Relaxed structures from a DFT study of C on O's site next to interstitial Cu in HfO2 (P21/c); at a 4-fold site of O

They can include metastable forms, forms that only their symmetry keeps from distorting, and reference structures, such as a clean host or a free molecule. Many lattices were held, and may come from another functional. Learned potentials proposed many of the starting structures, and made any amorphous part.

A supercell with the defect (1 C, 1 Cu, 32 Hf and 63 O atoms, charge -1), relaxed in r2SCAN:
97
Lattice="1.7293 0 -10.4475 9.3624 0 5.2101 -5.1136 -10.3633 0.0068" pbc="T T T"
O -1.35 -8.613 -9.602
Hf 0.475 -2.309 -9.416
Hf -2.58 -10.136 -8.851
O -0.759 -6.038 -8.644
O 4.357 -0.856 -8.646
O 1.04 -9.027 -7.952
O 1.072 -3.833 -7.95
O 1.543 -6.517 -7.728
O 1.513 -1.312 -7.662
O 3.368 -4.302 -7.043
O -1.761 -9.504 -6.949
Hf -0.015 -5.387 -6.758
Hf 5.078 -5.387 -6.756
Hf 5.083 -0.217 -6.763
Hf 2.194 -7.981 -6.313
Hf 2.177 -2.802 -6.323
Hf 7.303 -2.809 -6.313
O 3.912 -1.738 -6.05
O -1.198 -6.895 -6.038
O 3.883 -6.855 -6.022
O 0.624 -9.095 -5.345
O 5.62 -8.957 -5.333
O 0.615 -3.917 -5.338
O 5.703 -3.911 -5.342
O 1.103 -6.419 -5.117
O 6.233 -6.395 -5.129
O 1.111 -1.246 -5.134
O 6.209 -1.244 -5.133
O -2.183 -8.615 -4.401
O 2.91 -8.592 -4.394
O 8.04 -3.461 -4.446
O 2.914 -3.438 -4.409
Hf 4.653 -2.378 -4.158
Hf -0.449 -7.555 -4.15
Hf 4.657 -7.531 -4.133
Hf -0.455 -2.375 -4.142
Hf -3.348 -10.152 -3.741
Hf 1.79 -10.145 -3.728
Hf 1.756 -4.962 -3.696
Hf 6.886 -4.937 -3.717
O 3.521 -0.831 -3.45
O -1.643 -6.064 -3.424
O 3.481 -6.016 -3.434
O 8.595 -0.847 -3.425
O 0.209 -9.036 -2.74
O 5.245 -8.992 -2.679
O 0.155 -3.873 -2.721
O 5.299 -3.842 -2.727
O 0.723 -1.379 -2.615
O 0.672 -6.537 -2.507
O 5.8 -6.505 -2.509
O 5.843 -1.354 -2.533
O 2.467 -9.521 -1.789
O -2.498 -9.425 -1.829
O 2.483 -4.387 -1.804
O 7.621 -4.314 -1.814
Hf 4.365 -0.221 -1.577
Hf -0.909 -5.436 -1.526
Hf 4.219 -5.397 -1.535
Hf 9.313 -0.219 -1.523
Hf 1.334 -7.986 -1.078
Hf 6.432 -7.975 -1.086
Hf 1.244 -2.874 -1.085
Hf 6.442 -2.828 -1.09
O 3.148 -1.814 -0.911
O -2.085 -6.913 -0.792
O 3.068 -6.934 -0.815
O 8.152 -1.733 -0.81
Cu 1.806 -0.348 -0.715
O -0.227 -9.124 -0.111
O 4.869 -9.112 -0.099
O -0.272 -4.011 -0.106
O 4.88 -3.939 -0.117
O 0.252 -6.476 0.112
O 5.358 -6.444 0.113
O 5.383 -1.263 0.096
C 0.31 -1.231 0.079
O 2.082 -8.65 0.817
O 2.115 -3.523 0.774
O 7.181 -3.474 0.799
Hf -1.335 -7.565 1.093
Hf 3.797 -7.564 1.095
Hf 3.787 -2.381 1.081
Hf 0.903 -10.156 1.548
Hf 0.887 -4.97 1.52
Hf 6.003 -4.968 1.519
O 2.606 -6.071 1.806
O 7.727 -0.884 1.799
O 4.486 -9.038 2.501
O 4.43 -3.848 2.484
O 4.915 -6.52 2.722
O 4.927 -1.341 2.702
O 1.615 -9.482 3.433
O 6.741 -4.33 3.405
Hf 8.5 -0.224 3.714
Hf 5.526 -7.975 4.161
O 7.213 -1.685 4.393

A supercell with the defect (1 C, 1 Cu, 32 Hf and 63 O atoms, charge -1), relaxed in HSE06:
97
Lattice="1.7293 0 -10.4475 9.3624 0 5.2101 -5.1136 -10.3633 0.0068" pbc="T T T"
O -1.341 -8.635 -9.624
Hf 0.47 -2.307 -9.416
Hf -2.581 -10.142 -8.847
O -0.771 -6.056 -8.627
O 4.348 -0.87 -8.632
O 1.049 -9.029 -7.96
O 1.082 -3.834 -7.956
O 1.531 -6.515 -7.72
O 1.505 -1.31 -7.654
O 3.376 -4.288 -7.059
O -1.751 -9.488 -6.964
Hf -0.019 -5.388 -6.756
Hf 5.072 -5.386 -6.756
Hf 5.079 -0.217 -6.764
Hf 2.198 -7.981 -6.313
Hf 2.181 -2.803 -6.323
Hf 7.308 -2.81 -6.315
O -1.209 -6.88 -6.02
O 3.875 -6.84 -6.006
O 3.902 -1.723 -6.036
O 0.635 -9.093 -5.352
O 5.712 -3.908 -5.35
O 5.632 -8.953 -5.339
O 0.625 -3.915 -5.345
O 1.092 -6.421 -5.108
O 6.224 -6.395 -5.122
O 1.102 -1.247 -5.127
O 6.198 -1.244 -5.126
O 8.049 -3.479 -4.465
O -2.174 -8.63 -4.417
O 2.921 -8.608 -4.411
O 2.925 -3.454 -4.426
Hf 4.649 -2.377 -4.16
Hf -0.453 -7.555 -4.149
Hf 4.655 -7.533 -4.136
Hf -0.457 -2.374 -4.141
Hf -3.345 -10.151 -3.737
Hf 1.794 -10.144 -3.728
Hf 1.762 -4.961 -3.694
Hf 6.89 -4.936 -3.717
O -1.651 -6.078 -3.408
O 3.47 -6.035 -3.417
O 8.588 -0.859 -3.409
O 3.512 -0.845 -3.437
O 0.218 -9.041 -2.747
O 5.255 -8.994 -2.683
O 0.167 -3.874 -2.726
O 5.31 -3.843 -2.735
O 0.712 -1.375 -2.611
O 0.661 -6.537 -2.498
O 5.788 -6.505 -2.502
O 5.834 -1.352 -2.527
O 2.478 -9.504 -1.805
O -2.496 -9.411 -1.843
O 2.494 -4.37 -1.822
O 7.631 -4.299 -1.831
Hf 4.361 -0.222 -1.58
Hf -0.912 -5.436 -1.527
Hf 4.213 -5.398 -1.536
Hf 9.309 -0.219 -1.521
Hf 1.337 -7.987 -1.076
Hf 6.435 -7.975 -1.084
Hf 1.247 -2.87 -1.081
Hf 6.446 -2.828 -1.089
O 3.15 -1.809 -0.899
O -2.095 -6.895 -0.775
O 3.056 -6.918 -0.796
O 8.143 -1.717 -0.793
Cu 1.811 -0.337 -0.711
O -0.217 -9.124 -0.12
O 4.879 -9.11 -0.102
O -0.258 -4.012 -0.114
O 4.893 -3.94 -0.125
O 0.24 -6.48 0.12
O 5.348 -6.447 0.121
O 5.375 -1.264 0.102
C 0.299 -1.231 0.082
O 2.092 -8.665 0.802
O 2.121 -3.535 0.76
O 7.193 -3.49 0.781
Hf -1.342 -7.566 1.093
Hf 3.792 -7.563 1.095
Hf 3.782 -2.381 1.078
Hf 0.908 -10.157 1.548
Hf 0.89 -4.969 1.52
Hf 6.008 -4.966 1.517
O 2.596 -6.084 1.822
O 7.717 -0.9 1.817
O 4.495 -9.038 2.498
O 4.44 -3.85 2.475
O 4.904 -6.516 2.728
O 4.917 -1.34 2.707
O 1.623 -9.468 3.417
O 6.751 -4.314 3.388
Hf 8.496 -0.228 3.718
Hf 5.529 -7.969 4.159
O 7.2 -1.669 4.411

A supercell with the defect (1 C, 1 Cu, 32 Hf and 63 O atoms, charge -1), relaxed in PBEsol:
97
Lattice="1.7293 0 -10.4475 9.3624 0 5.2101 -5.1136 -10.3633 0.0068" pbc="T T T"
O -1.347 -8.613 -9.602
Hf 0.482 -2.303 -9.419
Hf -2.582 -10.127 -8.854
O -0.761 -6.038 -8.643
O 4.354 -0.854 -8.647
O 1.041 -9.026 -7.948
O 1.073 -3.831 -7.949
O 1.543 -6.517 -7.731
O 1.514 -1.313 -7.667
O -1.761 -9.504 -6.951
O 3.37 -4.302 -7.044
Hf -0.012 -5.392 -6.758
Hf 5.081 -5.392 -6.755
Hf 5.084 -0.22 -6.762
Hf 2.193 -7.986 -6.313
Hf 2.175 -2.807 -6.325
Hf 7.304 -2.813 -6.312
O -1.2 -6.895 -6.036
O 3.884 -6.857 -6.022
O 3.911 -1.737 -6.049
O 0.624 -9.096 -5.343
O 5.619 -8.965 -5.326
O 0.615 -3.917 -5.337
O 5.706 -3.913 -5.339
O 1.103 -6.418 -5.119
O 6.233 -6.397 -5.129
O 1.11 -1.246 -5.136
O 6.209 -1.243 -5.134
O -2.182 -8.616 -4.401
O 2.911 -8.59 -4.395
O 8.045 -3.46 -4.447
O 2.916 -3.438 -4.411
Hf 4.655 -2.372 -4.157
Hf -0.447 -7.551 -4.149
Hf 4.659 -7.526 -4.131
Hf -0.456 -2.372 -4.144
Hf -3.352 -10.148 -3.74
Hf 1.789 -10.14 -3.728
Hf 1.754 -4.956 -3.697
Hf 6.885 -4.931 -3.717
O -1.647 -6.065 -3.422
O 3.479 -6.015 -3.433
O 3.516 -0.832 -3.446
O 8.596 -0.844 -3.426
O 0.208 -9.036 -2.737
O 5.243 -8.989 -2.675
O 0.154 -3.873 -2.721
O 5.3 -3.841 -2.725
O 0.718 -1.381 -2.617
O 0.671 -6.538 -2.509
O 5.8 -6.506 -2.51
O 5.843 -1.356 -2.536
O 2.468 -9.522 -1.79
O -2.496 -9.422 -1.83
O 2.484 -4.387 -1.804
O 7.623 -4.314 -1.816
Hf 4.365 -0.225 -1.575
Hf -0.907 -5.441 -1.526
Hf 4.22 -5.402 -1.534
Hf 9.316 -0.224 -1.524
Hf 1.332 -7.991 -1.079
Hf 6.429 -7.98 -1.085
Hf 1.242 -2.878 -1.087
Hf 6.437 -2.833 -1.091
O 3.146 -1.818 -0.912
O -2.088 -6.913 -0.79
O 3.066 -6.935 -0.814
O 8.148 -1.733 -0.81
Cu 1.811 -0.352 -0.726
O -0.226 -9.124 -0.108
O 4.869 -9.113 -0.096
O -0.273 -4.009 -0.105
O 4.878 -3.94 -0.115
O 0.251 -6.473 0.109
O 5.357 -6.444 0.112
O 5.38 -1.263 0.096
C 0.321 -1.232 0.078
O 2.083 -8.649 0.817
O 2.116 -3.52 0.774
O 7.182 -3.476 0.797
Hf -1.332 -7.56 1.093
Hf 3.798 -7.559 1.095
Hf 3.787 -2.375 1.083
Hf 0.901 -10.151 1.548
Hf 0.886 -4.963 1.52
Hf 6 -4.964 1.519
O 2.605 -6.069 1.807
O 7.724 -0.885 1.8
O 4.485 -9.037 2.503
O 4.431 -3.846 2.487
O 4.915 -6.522 2.721
O 4.926 -1.342 2.702
O 1.619 -9.484 3.432
O 6.743 -4.329 3.404
Hf 8.506 -0.229 3.713
Hf 5.522 -7.983 4.164
O 7.214 -1.681 4.396

A supercell with the defect (1 C, 1 Cu, 32 Hf and 63 O atoms, charge -1), relaxed in RPBE:
97
Lattice="1.7293 0 -10.4475 9.3624 0 5.2101 -5.1136 -10.3633 0.0068" pbc="T T T"
O -1.371 -8.583 -9.565
Hf 0.483 -2.31 -9.418
Hf -2.598 -10.132 -8.848
O -0.737 -6.004 -8.679
O 4.368 -0.825 -8.675
O 1.025 -9.024 -7.941
O 1.056 -3.829 -7.942
O 1.559 -6.524 -7.741
O 1.522 -1.32 -7.67
O 3.342 -4.34 -7.008
O -1.791 -9.543 -6.913
Hf -0.009 -5.388 -6.762
Hf 5.082 -5.389 -6.758
Hf 5.082 -0.217 -6.764
Hf 2.19 -7.985 -6.314
Hf 2.173 -2.805 -6.32
Hf 7.298 -2.81 -6.312
O -1.174 -6.932 -6.077
O 3.906 -6.894 -6.058
O 3.934 -1.777 -6.085
O 0.609 -9.101 -5.338
O 5.607 -8.977 -5.317
O 0.6 -3.923 -5.328
O 5.689 -3.921 -5.331
O 1.118 -6.415 -5.129
O 6.247 -6.395 -5.137
O 1.125 -1.243 -5.141
O 6.223 -1.24 -5.145
O -2.204 -8.58 -4.377
O 2.883 -8.551 -4.355
O 2.888 -3.4 -4.37
O 8.017 -3.422 -4.41
Hf -0.446 -7.554 -4.155
Hf 4.655 -2.379 -4.158
Hf 4.655 -7.526 -4.13
Hf -0.454 -2.375 -4.143
Hf -3.348 -10.149 -3.739
Hf 1.787 -10.145 -3.731
Hf 1.748 -4.961 -3.694
Hf 6.883 -4.936 -3.715
O -1.623 -6.03 -3.457
O 3.506 -5.97 -3.473
O 3.544 -0.798 -3.487
O 8.618 -0.811 -3.46
O 0.202 -9.027 -2.736
O 5.22 -8.984 -2.665
O 0.135 -3.866 -2.713
O 5.283 -3.839 -2.715
O 0.739 -1.383 -2.62
O 0.685 -6.539 -2.518
O 5.814 -6.508 -2.519
O 5.86 -1.362 -2.548
O -2.481 -9.411 -1.829
O 2.452 -4.432 -1.762
O 7.597 -4.352 -1.779
O 2.435 -9.567 -1.748
Hf 4.377 -0.22 -1.584
Hf -0.906 -5.435 -1.527
Hf 4.22 -5.395 -1.535
Hf 9.313 -0.221 -1.521
Hf 1.333 -7.985 -1.08
Hf 6.427 -7.974 -1.086
Hf 1.242 -2.868 -1.086
Hf 6.436 -2.83 -1.089
O 3.171 -1.85 -0.956
O 3.097 -6.978 -0.855
O -2.069 -6.937 -0.816
O 8.175 -1.774 -0.847
Cu 1.841 -0.344 -0.691
O -0.24 -9.125 -0.101
O 4.852 -9.117 -0.087
O -0.291 -4.009 -0.096
O 4.861 -3.943 -0.106
O 0.268 -6.468 0.099
O 5.372 -6.438 0.103
O 5.397 -1.257 0.086
C 0.323 -1.233 0.08
O 2.097 -3.49 0.806
O 7.155 -3.438 0.835
O 2.059 -8.611 0.855
Hf -1.33 -7.565 1.09
Hf 3.802 -7.565 1.095
Hf 3.788 -2.376 1.079
Hf 0.901 -10.155 1.549
Hf 0.884 -4.968 1.519
Hf 5.997 -4.967 1.522
O 2.631 -6.035 1.769
O 7.752 -0.845 1.761
O 4.475 -9.037 2.516
O 4.413 -3.842 2.495
O 4.931 -6.527 2.714
O 4.939 -1.345 2.691
O 6.716 -4.364 3.44
O 1.594 -9.522 3.471
Hf 8.51 -0.228 3.716
Hf 5.524 -7.977 4.167
O 7.242 -1.724 4.353
